Relaxed point defects in AgMg2AlSe4 (I-42m)

Each is one defect in a periodic cell, named by the atoms that it adds and removes. Nearby atoms may have rearranged, and its site needn't be the most stable one. Unless it was free, the lattice is the bulk crystal's, which may come from another functional.

Al in place of one Ag atom (Ag5Al7Mg12Se24, charge +1, atomic moments summing to 0.4 μB), relaxed in r2SCAN+rVV10:
48
Lattice="2.986 -8.958 -5.6436 2.986 8.958 -5.6436 8.958 -2.986 5.6436" pbc="T T T"
Al 5.997 0.026 -10.995
Mg 8.919 0.001 -8.472
Mg 5.957 2.952 -8.479
Mg 5.971 -2.994 -8.429
Se 7.278 -4.679 -7.031
Se 4.598 -1.361 -7.036
Se 10.518 -1.386 -7.048
Se 7.333 1.38 -7.02
Se 4.609 4.572 -7.045
Ag 8.891 -3.017 -5.683
Al 5.914 -6.026 -5.607
Al 5.962 0.008 -5.624
Ag 3.005 2.979 -5.643
Se 13.247 -1.344 -4.357
Se 7.333 -7.391 -4.285
Se 4.552 -4.614 -4.278
Se 10.567 -4.565 -4.284
Se 7.35 -1.374 -4.266
Se 4.625 7.275 -4.34
Se 4.581 1.373 -4.224
Se 10.544 1.432 -4.241
Se 7.396 4.569 -4.217
Mg 8.945 -5.968 -2.876
Mg 5.974 -3.004 -2.857
Mg 11.926 -2.985 -2.809
Mg 2.98 -0.052 -2.831
Mg 8.962 -0.001 -2.831
Mg 5.98 2.974 -2.803
Se 10.306 -7.578 -1.427
Se 7.587 -4.369 -1.423
Se 4.397 -1.619 -1.393
Se 10.347 -1.59 -1.388
Se 7.683 1.689 -1.39
Se 1.449 1.45 -1.29
Se 10.518 4.531 -1.236
Al 8.853 -8.88 -0.061
Ag 11.933 -5.98 -0.055
Ag 6.027 0.054 -0.071
Ag 5.98 -5.95 -0.013
Al 3.081 -3.072 -0.043
Al 8.96 -2.99 -0.039
Al 9.019 3.031 0.059
Se 10.336 -4.368 1.347
Se 7.575 -1.61 1.337
Se 10.359 1.601 1.411
Mg 8.998 -5.953 2.818
Mg 5.999 -2.947 2.823
Mg 8.917 -0.012 2.793

Al in place of one Mg atom (Ag12Al13Mg23Se48, charge +1), relaxed in r2SCAN+rVV10:
96
Lattice="-8.958 -8.958 -5.6436 8.958 -8.958 -5.6436 5.972 -5.972 11.2873" pbc="T T T"
Se -1.523 -16.224 -9.834
Al -0.001 -14.937 -8.463
Se 1.293 -16.457 -7.096
Se -1.291 -13.414 -7.1
Se 4.607 -13.318 -7.041
Ag 3 -14.922 -5.669
Al 0.066 -11.976 -5.644
Al 5.974 -11.942 -5.636
Ag -2.981 -8.968 -5.648
Ag 8.96 -8.981 -5.618
Se 1.377 -19.242 -4.304
Se 4.582 -16.533 -4.289
Se 7.338 -13.337 -4.263
Se -1.378 -10.632 -4.311
Se 4.609 -10.545 -4.261
Se 1.365 -7.361 -4.27
Se 1.406 -13.346 -4.248
Se -4.599 -7.36 -4.248
Mg -0.009 -8.993 -2.854
Mg 2.984 -17.894 -2.831
Mg -0.002 -14.928 -2.791
Mg 5.962 -14.944 -2.82
Mg -2.998 -11.953 -2.821
Mg 8.949 -11.971 -2.822
Mg 3.011 -11.936 -2.809
Mg -5.98 -8.967 -2.843
Mg 5.973 -8.953 -2.796
Mg -2.967 -5.977 -2.823
Mg 2.958 -5.983 -2.822
Se 4.386 -19.503 -1.396
Se 1.611 -16.311 -1.368
Se 7.57 -16.323 -1.368
Se 4.368 -13.562 -1.373
Se -1.619 -13.549 -1.376
Se -4.382 -10.329 -1.393
Se 1.604 -10.342 -1.393
Se 7.575 -10.339 -1.388
Se -1.604 -7.607 -1.404
Se 4.35 -7.584 -1.39
Se 1.599 -4.366 -1.38
Al 3.008 -20.838 -0.001
Ag 5.965 -17.903 0.02
Al 2.983 -14.926 0.012
Al 8.95 -14.935 0.006
Ag 0 -11.944 0.003
Ag 5.961 -11.948 0.023
Ag 11.932 -11.948 -0.005
Al -2.989 -8.962 -0.013
Al 2.973 -8.969 0.002
Al 8.891 -8.936 0.003
Ag -0.009 -5.988 -0.004
Ag 5.957 -5.976 -0.022
Al 2.989 -3.002 -0.006
Se 4.369 -16.299 1.405
Se 10.314 -16.327 1.39
Se 1.606 -13.552 1.396
Se 7.603 -13.538 1.397
Se -1.616 -10.332 1.379
Se 4.341 -10.34 1.396
Se 1.603 -7.589 1.386
Se 7.557 -7.556 1.395
Se 4.372 -4.377 1.368
Se 1.608 -1.632 1.394
Se 7.488 -19.617 1.456
Mg 2.991 -17.924 2.8
Mg 8.952 -17.924 2.841
Mg 0.009 -14.957 2.812
Mg 5.972 -14.9 2.827
Mg 11.938 -14.941 2.819
Mg -2.987 -11.954 2.798
Mg 8.991 -11.923 2.824
Mg -0.009 -8.961 2.823
Mg 5.954 -8.967 2.834
Mg 2.986 -5.98 2.817
Mg 2.954 -11.934 2.852
Se 1.394 -16.563 4.261
Se 7.35 -16.539 4.252
Se -1.402 -13.357 4.254
Se 4.581 -13.313 4.268
Se 10.615 -13.305 4.293
Se 1.317 -10.572 4.317
Se 7.355 -10.572 4.255
Se 4.586 -7.351 4.265
Se 1.371 -4.61 4.261
Ag 8.965 -14.918 5.642
Al -0.029 -12.016 5.646
Al 5.971 -11.942 5.641
Ag 2.984 -8.963 5.646
Ag 8.941 -8.954 5.643
Al 5.962 -5.975 5.646
Se 4.597 -10.566 7.026
Se 10.563 -10.572 7.039
Se 7.335 -7.352 7.031
Se 4.577 -4.6 7.025
Mg 5.963 -8.956 8.472
Se 4.362 -7.568 9.923

One Ag vacancy (Ag11Al12Mg24Se48, charge -1), relaxed in r2SCAN+rVV10:
95
Lattice="-8.958 -8.958 -5.6436 8.958 -8.958 -5.6436 5.972 -5.972 11.2873" pbc="T T T"
Se -1.538 -16.375 -10.027
Mg -0.031 -14.976 -8.541
Se -1.36 -13.337 -7.052
Se 1.381 -16.538 -7.048
Se 4.597 -13.316 -7.026
Al 0.002 -17.916 -5.673
Ag -2.983 -14.929 -5.655
Ag 2.983 -14.938 -5.662
Al -0.001 -11.958 -5.657
Al 5.999 -11.918 -5.674
Ag -2.996 -8.957 -5.641
Ag 3 -8.958 -5.642
Se 4.592 -16.541 -4.257
Se 1.373 -13.327 -4.26
Se 7.336 -13.323 -4.254
Se -1.375 -10.582 -4.263
Se 4.597 -10.578 -4.254
Se -4.596 -7.337 -4.258
Se 1.376 -7.348 -4.255
Mg 8.998 -11.903 -2.894
Mg -6.016 -8.995 -2.896
Mg 6.023 -8.923 -2.894
Mg 2.983 -17.922 -2.819
Mg -0.007 -14.932 -2.82
Mg 5.974 -14.928 -2.819
Mg -2.996 -11.95 -2.817
Mg 2.99 -11.944 -2.829
Mg -0.004 -8.963 -2.823
Mg -2.994 -5.969 -2.823
Mg 2.993 -5.965 -2.815
Se 4.351 -19.523 -1.386
Se 1.607 -16.302 -1.381
Se 7.592 -16.304 -1.38
Se -1.614 -13.557 -1.373
Se 4.351 -13.559 -1.375
Se -4.38 -10.326 -1.402
Se 1.61 -10.338 -1.381
Se 7.584 -10.339 -1.404
Se -1.616 -7.591 -1.381
Se 4.381 -7.597 -1.405
Se 1.619 -4.365 -1.383
Al 3.013 -20.927 0.034
Ag 5.973 -17.925 0
Al 2.974 -14.928 0.017
Al 8.974 -14.922 0
Ag -0.003 -11.942 0.014
Ag 5.985 -11.939 -0.016
Al -3.001 -8.97 -0.002
Al 3 -8.957 -0.011
Ag -0.005 -5.966 0
Al 2.961 -2.961 0.032
Se 1.542 -1.543 1.261
Se 7.595 -19.523 1.385
Se 4.364 -16.303 1.39
Se 10.351 -16.283 1.4
Se 1.595 -13.562 1.408
Se 7.586 -13.55 1.383
Se -1.634 -10.346 1.397
Se 4.367 -10.337 1.383
Se 10.329 -10.328 1.373
Se 1.62 -7.587 1.38
Se 7.587 -7.586 1.375
Se 4.366 -4.368 1.38
Mg 2.98 -17.921 2.828
Mg 8.968 -17.918 2.812
Mg 5.975 -14.923 2.827
Mg 2.979 -11.939 2.826
Mg 8.967 -11.94 2.826
Mg -0.002 -8.965 2.813
Mg 5.974 -8.952 2.822
Mg 2.991 -5.967 2.826
Mg 11.991 -14.964 2.896
Mg -0.046 -14.894 2.897
Mg -2.955 -11.989 2.893
Se 1.368 -4.582 4.242
Se 1.377 -16.549 4.259
Se 7.35 -16.541 4.259
Se 4.599 -13.309 4.268
Se 10.568 -13.308 4.259
Se 1.377 -10.559 4.261
Se 7.346 -10.564 4.261
Se 4.601 -7.345 4.268
Se -1.446 -13.386 4.38
Al -0.026 -11.968 5.61
Ag 2.991 -2.993 5.644
Al 5.971 -11.93 5.66
Ag 2.985 -8.957 5.656
Ag 8.95 -8.951 5.66
Al 5.97 -5.973 5.673
Se 10.569 -10.568 7.026
Se 7.35 -7.35 7.049
Se 4.59 -4.59 7.042
Se 4.608 -10.551 7.053
Mg 5.936 -8.912 8.544
Se 4.431 -7.511 10.029

Mg in place of one Al atom (Ag12Al11Mg25Se48, charge -1), relaxed in r2SCAN+rVV10:
96
Lattice="-8.958 -8.958 -5.6436 8.958 -8.958 -5.6436 5.972 -5.972 11.2873" pbc="T T T"
Se -1.604 -16.304 -9.89
Mg 0.052 -14.921 -8.49
Se 1.454 -16.464 -7.118
Se -1.364 -13.321 -7.048
Se 4.599 -13.311 -7.049
Ag 2.985 -14.927 -5.658
Al 5.97 -11.946 -5.661
Ag 2.984 -20.883 -5.636
Mg 0.007 -17.911 -5.643
Ag -2.955 -14.93 -5.624
Al 0.003 -11.958 -5.649
Al -5.972 -11.931 -5.643
Ag 2.956 -8.96 -5.644
Se -4.593 -13.306 -4.27
Se 7.346 -13.348 -4.308
Se -7.341 -10.56 -4.269
Se -1.366 -10.571 -4.263
Se 4.57 -10.581 -4.295
Se -4.551 -7.337 -4.314
Se 1.45 -19.358 -4.168
Se -1.438 -16.469 -4.162
Se 4.59 -16.542 -4.249
Se 1.371 -13.32 -4.25
Se 1.369 -7.34 -4.247
Mg 8.921 -11.937 -2.852
Mg -5.965 -8.908 -2.851
Mg 2.993 -17.952 -2.8
Mg -0.036 -14.917 -2.798
Mg 5.965 -14.921 -2.837
Mg -2.988 -11.935 -2.821
Mg 2.984 -11.947 -2.828
Mg 0.003 -8.962 -2.817
Mg 5.97 -8.996 -2.84
Mg -2.986 -5.968 -2.829
Mg 3.004 -5.972 -2.822
Se 7.519 -10.399 -1.474
Se 1.612 -16.301 -1.384
Se 7.593 -16.272 -1.395
Se 4.351 -13.561 -1.388
Se -4.365 -10.319 -1.405
Se 1.627 -10.323 -1.38
Se -1.616 -7.587 -1.393
Se 4.379 -7.576 -1.394
Se 1.623 -4.353 -1.399
Se 4.4 -19.525 -1.344
Se -1.613 -13.507 -1.341
Ag 5.976 -23.875 0.003
Al 3.006 -20.911 0.01
Ag 0.007 -17.915 -0.01
Ag 5.985 -17.87 -0.004
Al -2.988 -14.91 0.014
Al 2.978 -14.932 -0.006
Al 8.963 -14.891 -0.005
Ag 0.019 -11.916 0.023
Ag 5.962 -11.931 -0.041
Al -3.005 -8.953 -0.003
Al 3.013 -8.945 0
Ag 0.016 -5.982 -0.028
Se 7.608 -19.487 1.342
Se 1.618 -19.523 1.378
Se -1.601 -16.299 1.381
Se 4.362 -16.288 1.39
Se 10.329 -16.275 1.389
Se -4.354 -13.541 1.4
Se 1.622 -13.545 1.392
Se 7.587 -13.53 1.386
Se -1.612 -10.31 1.391
Se 4.379 -10.315 1.394
Se 1.628 -7.566 1.378
Mg 2.998 -17.919 2.817
Mg 8.964 -17.902 2.813
Mg 0.007 -14.923 2.818
Mg 5.989 -14.915 2.808
Mg 11.951 -14.916 2.829
Mg -2.979 -11.931 2.828
Mg 3.005 -11.927 2.812
Mg 9 -11.942 2.842
Mg 0.004 -8.929 2.813
Mg 2.993 -5.948 2.826
Mg 5.971 -8.909 2.852
Se 1.381 -16.541 4.244
Se 7.338 -16.543 4.248
Se 1.386 -10.548 4.236
Se 1.376 -4.573 4.24
Se -1.362 -13.31 4.255
Se 4.612 -13.309 4.25
Se 10.577 -13.344 4.3
Se 7.347 -10.568 4.263
Se 4.566 -7.325 4.304
Ag 3.016 -14.943 5.614
Al 0.021 -11.926 5.627
Al 5.98 -11.932 5.644
Ag 2.967 -8.953 5.666
Se 4.6 -10.56 7.031
Mg 5.98 -8.947 8.462
Se 4.371 -7.575 9.9

As in place of one Ag atom (Ag5Al6AsMg12Se24, charge +2), relaxed in r2SCAN+rVV10:
48
Lattice="2.986 -8.958 -5.6436 2.986 8.958 -5.6436 8.958 -2.986 5.6436" pbc="T T T"
As 5.969 0 -11.264
Mg 5.926 -3.015 -8.4
Se 7.3 -4.655 -7.031
Se 4.596 -1.36 -7.032
Se 10.545 -1.422 -7.027
Se 7.341 1.377 -7.008
Se 4.57 4.591 -7.025
Ag 8.888 -3.01 -5.655
Al 5.964 0 -5.621
Al 5.981 -5.96 -5.548
Se 7.368 -7.376 -4.262
Se 4.563 -4.584 -4.256
Se 10.546 -4.582 -4.28
Se 7.337 -1.385 -4.261
Se 13.314 -1.388 -4.282
Se 10.578 1.345 -4.268
Se 7.317 4.606 -4.251
Se 4.59 7.348 -4.269
Se 4.587 1.383 -4.25
Mg 3.025 -0.059 -2.87
Mg 6.002 -8.911 -2.764
Mg 8.95 -5.96 -2.817
Mg 3.021 -5.947 -2.769
Mg 5.981 -2.99 -2.817
Mg 11.891 -3.035 -2.778
Mg 8.955 -0.028 -2.837
Mg 5.965 2.971 -2.813
Se 10.343 -7.572 -1.39
Se 7.573 -4.372 -1.377
Se 4.39 -1.589 -1.372
Se 10.337 -1.601 -1.39
Se 1.566 1.564 -1.355
Se 7.651 1.657 -1.416
Se 10.382 4.402 -1.372
Al 8.917 -8.933 -0.084
Al 3.025 -3.013 -0.071
Ag 5.971 -5.967 0.005
Ag 11.945 -5.946 -0.02
Al 8.96 -2.986 -0.025
Ag 6.035 0.04 -0.035
Ag 11.947 -0.035 -0.012
Al 8.947 2.97 0.071
Se 10.334 -4.354 1.368
Se 7.592 -1.603 1.359
Se 10.367 1.6 1.383
Mg 9.012 -6.007 2.746
Mg 5.949 -2.931 2.747
Mg 8.909 0.034 2.771
